BaRaSe2 (Pmmm)

BaRaSe2 was built from RaTe (Fm-3m; itself a constructed crystal) by replacing Te by Se, then making a 3 + 3 superlattice of Ra and Ba (110) planes.

r2SCAN: meta-GGA DFT (our DFT code), gave the structure
HSE06: hybrid DFT (our DFT code), at the r2SCAN geometry
PBEsol: plane-wave DFT (our DFT code), relaxed for itself
GAM: plane-wave DFT (VASP), relaxed for itself

Computing times, on virtual CPUs of a shared AMD EPYC server
Method | k-points | One run
r2SCAN (our DFT code) | 5×4×2 | 60 s on 2 CPUs
PBEsol (our DFT code) | 5×4×2 | 45 s on 2 CPUs
GAM (VASP) | 5×4×2 | not given
HSE06 (our DFT code) | 3×2×1 | 63 s on 2 CPUs
One run is the wall time to compute the 12-atom cell from scratch, at fixed geometry with those k-points, plus any analysis of its bands, orbitals and charges, which differs between methods.

Spin-orbit coupling is left out of the properties listed below, though the crystal holds Ra. GAM is a nonseparable gradient functional of the Minnesota family, made for molecules, including those with transition metals. GAM typically makes a semiconductor's gap 0.7 eV too narrow.

Property | r2SCAN | HSE06 | PBEsol | GAM
Band gap (eV) | 2.49 | 2.93 | 1.95 | 2.22
Formation energy (eV/atom) | −2.314 | n/a | −1.988 | −1.703
Volume per atom (Å³) | 38.43 | n/a | 36.75 | 40.43
Mean static permittivity | 12.5 | n/a | 14.1 | 15.2
Bulk modulus (GPa) | n/a | n/a | 39 | n/a
Harmonic-mean hole mass (m_e) | 0.53 | n/a | 0.45 | 0.52
Long-wavelength refractive index | 2.16 | n/a | 2.33 | 2.22
Shear modulus (GPa) | n/a | n/a | 21 | n/a

In r2SCAN the gap is direct in this ordered cell; the valence edge is mainly Se p; the conduction edge is mainly Ba d and Ra d.

At 0 K, r2SCAN finds no imaginary vibration at the zone centre.

The crystal is orthorhombic, Pmmm (No. 47), with a = 4.767 Å, b = 6.754 Å, c = 14.323 Å. Its sites are Se 2r (0, 1/2, 0.1610), 1g (0, 1/2, 1/2), 1b (1/2, 0, 0), 2s (1/2, 0, 0.3276); Ba 2q (0, 0, 0.1629), 1f (1/2, 1/2, 0); Ra 1c (0, 0, 1/2), 2t (1/2, 1/2, 0.3297). Ba has 6 Se at 3.32 to 3.38 Å; Ra has 6 Se at 3.38 to 3.43 Å.